Relaxed structures from a DFT study of Al(CH3) adsorbed on Ni(111)

They can include metastable forms and reference structures, such as a clean host or a free molecule. Learned potentials proposed many of the starting structures, and made any amorphous part.

A slab (AlCH3Ni64, net moment 38.5 μB), relaxed in rev-vdW-DF2 with the first 32 atoms held:
69
Lattice="9.8909 0 0 -4.9455 8.5658 0 0 0 22.5" pbc="T T F"
Ni 0 0 6
Ni 2.473 0 6
Ni 4.946 0 6
Ni 7.418 0 6
Ni -1.236 2.141 6
Ni 1.236 2.141 6
Ni 3.709 2.141 6
Ni 6.182 2.141 6
Ni -2.473 4.283 6
Ni 0 4.283 6
Ni 2.473 4.283 6
Ni 4.946 4.283 6
Ni -3.709 6.424 6
Ni -1.236 6.424 6
Ni 1.236 6.424 6
Ni 3.709 6.424 6
Ni 0 1.428 8.019
Ni 2.473 1.428 8.019
Ni 4.946 1.428 8.019
Ni 7.418 1.428 8.019
Ni -1.236 3.569 8.019
Ni 1.236 3.569 8.019
Ni 3.709 3.569 8.019
Ni 6.182 3.569 8.019
Ni -2.473 5.71 8.019
Ni 0 5.71 8.019
Ni 2.473 5.71 8.019
Ni 4.946 5.71 8.019
Ni -3.709 7.852 8.019
Ni -1.236 7.852 8.019
Ni 1.236 7.852 8.019
Ni 3.709 7.852 8.019
Ni 1.245 0.709 10.029
Ni 3.711 0.709 10.029
Ni 6.185 0.712 10.034
Ni 8.662 0.712 10.035
Ni 0.004 2.857 10.029
Ni 2.477 2.853 10.019
Ni 4.951 2.856 10.029
Ni 7.423 2.852 10.036
Ni -1.229 4.993 10.042
Ni 1.237 4.993 10.029
Ni 3.717 4.992 10.029
Ni 6.184 4.993 10.043
Ni -2.468 7.139 10.043
Ni 0.005 7.135 10.036
Ni 2.478 7.133 10.035
Ni 4.95 7.136 10.037
Ni 2.477 0.002 12.05
Ni -1.233 2.139 12.034
Ni 1.22 2.125 12.029
Ni 3.736 2.126 12.03
Ni 6.188 2.138 12.034
Ni -2.468 4.28 12.037
Ni 0.009 4.278 12.048
Ni 2.478 4.306 12.029
Ni 4.946 4.278 12.05
Ni -3.705 6.422 12.038
Ni -1.232 6.422 12.037
Ni 1.24 6.422 12.034
Ni 3.715 6.422 12.035
Ni -4.941 8.562 12.035
Ni 0.006 8.562 12.034
Ni 2.478 8.563 12.031
Al 2.476 2.853 13.896
C 2.471 2.855 15.848
H 2.656 1.842 16.236
H 1.499 3.202 16.23
H 3.255 3.524 16.233

A slab (AlCH3Ni64, net moment 38.5 μB), relaxed in rev-vdW-DF2 with the first 32 atoms held:
69
Lattice="9.8909 0 0 -4.9455 8.5658 0 0 0 22.5" pbc="T T F"
Ni 0 0 6
Ni 2.473 0 6
Ni 4.946 0 6
Ni 7.418 0 6
Ni -1.236 2.141 6
Ni 1.236 2.141 6
Ni 3.709 2.141 6
Ni 6.182 2.141 6
Ni -2.473 4.283 6
Ni 0 4.283 6
Ni 2.473 4.283 6
Ni 4.946 4.283 6
Ni -3.709 6.424 6
Ni -1.236 6.424 6
Ni 1.236 6.424 6
Ni 3.709 6.424 6
Ni 0 1.428 8.019
Ni 2.473 1.428 8.019
Ni 4.946 1.428 8.019
Ni 7.418 1.428 8.019
Ni -1.236 3.569 8.019
Ni 1.236 3.569 8.019
Ni 3.709 3.569 8.019
Ni 6.182 3.569 8.019
Ni -2.473 5.71 8.019
Ni 0 5.71 8.019
Ni 2.473 5.71 8.019
Ni 4.946 5.71 8.019
Ni -3.709 7.852 8.019
Ni -1.236 7.852 8.019
Ni 1.236 7.852 8.019
Ni 3.709 7.852 8.019
Ni 1.242 0.711 10.036
Ni 3.713 0.715 10.029
Ni 6.186 0.711 10.019
Ni 8.66 0.715 10.029
Ni 0.002 2.851 10.043
Ni 2.48 2.851 10.042
Ni 4.946 2.851 10.029
Ni 7.426 2.85 10.03
Ni -1.232 4.994 10.037
Ni 1.241 4.997 10.043
Ni 3.714 4.994 10.036
Ni 6.187 4.991 10.035
Ni -2.465 7.137 10.035
Ni 0.008 7.133 10.029
Ni 2.475 7.133 10.029
Ni 4.949 7.136 10.034
Ni 1.241 2.138 12.037
Ni 3.718 2.136 12.049
Ni 8.656 2.136 12.05
Ni 6.187 2.163 12.03
Ni -2.467 4.28 12.035
Ni 0.005 4.28 12.038
Ni 2.478 4.28 12.037
Ni 4.949 4.28 12.034
Ni -3.704 6.421 12.031
Ni -1.231 6.42 12.035
Ni 1.241 6.426 12.05
Ni 3.715 6.42 12.034
Ni -0.017 8.549 12.029
Ni -4.939 8.562 12.034
Ni -2.469 8.563 12.034
Ni 2.5 8.55 12.029
Al 6.185 0.708 13.897
C 6.185 0.699 15.849
H 5.278 1.187 16.236
H 7.062 1.238 16.237
H 1.268 8.233 16.229

A slab (AlCH3Ni64, net moment 38.6 μB), relaxed in rev-vdW-DF2 with the first 32 atoms held:
69
Lattice="9.8909 0 0 -4.9455 8.5658 0 0 0 22.5" pbc="T T F"
Ni 0 0 6
Ni 2.473 0 6
Ni 4.946 0 6
Ni 7.418 0 6
Ni -1.236 2.141 6
Ni 1.236 2.141 6
Ni 3.709 2.141 6
Ni 6.182 2.141 6
Ni -2.473 4.283 6
Ni 0 4.283 6
Ni 2.473 4.283 6
Ni 4.946 4.283 6
Ni -3.709 6.424 6
Ni -1.236 6.424 6
Ni 1.236 6.424 6
Ni 3.709 6.424 6
Ni 0 1.428 8.019
Ni 2.473 1.428 8.019
Ni 4.946 1.428 8.019
Ni 7.418 1.428 8.019
Ni -1.236 3.569 8.019
Ni 1.236 3.569 8.019
Ni 3.709 3.569 8.019
Ni 6.182 3.569 8.019
Ni -2.473 5.71 8.019
Ni 0 5.71 8.019
Ni 2.473 5.71 8.019
Ni 4.946 5.71 8.019
Ni -3.709 7.852 8.019
Ni -1.236 7.852 8.019
Ni 1.236 7.852 8.019
Ni 3.709 7.852 8.019
Ni 1.245 0.713 10.024
Ni 3.714 0.709 10.037
Ni 6.183 0.713 10.024
Ni 8.659 0.711 10.025
Ni 0.003 2.849 10.04
Ni 7.426 2.849 10.039
Ni 2.476 2.853 10.038
Ni 4.952 2.853 10.037
Ni -1.231 4.994 10.035
Ni 1.243 4.997 10.04
Ni 3.714 4.99 10.025
Ni 6.187 4.997 10.039
Ni -2.47 7.134 10.039
Ni 0.009 7.134 10.039
Ni 2.478 7.135 10.025
Ni 4.951 7.135 10.025
Ni 0.023 0.007 12.032
Ni 4.951 -0.001 12.034
Ni 7.407 0.006 12.031
Ni 1.243 2.137 12.035
Ni 3.714 2.139 12.035
Ni 6.185 2.137 12.034
Ni -2.467 4.28 12.034
Ni 0.006 4.28 12.034
Ni 2.48 4.279 12.035
Ni 4.949 4.279 12.034
Ni -1.231 6.421 12.034
Ni 3.715 6.401 12.033
Ni -2.467 8.564 12.034
Ni -1.231 2.132 12.053
Ni -3.709 6.424 12.052
Ni 1.247 6.424 12.053
Al 3.716 7.849 13.904
C 3.717 7.845 15.857
H 8.655 0.309 16.242
H 2.829 7.322 16.242
H 4.615 7.336 16.239
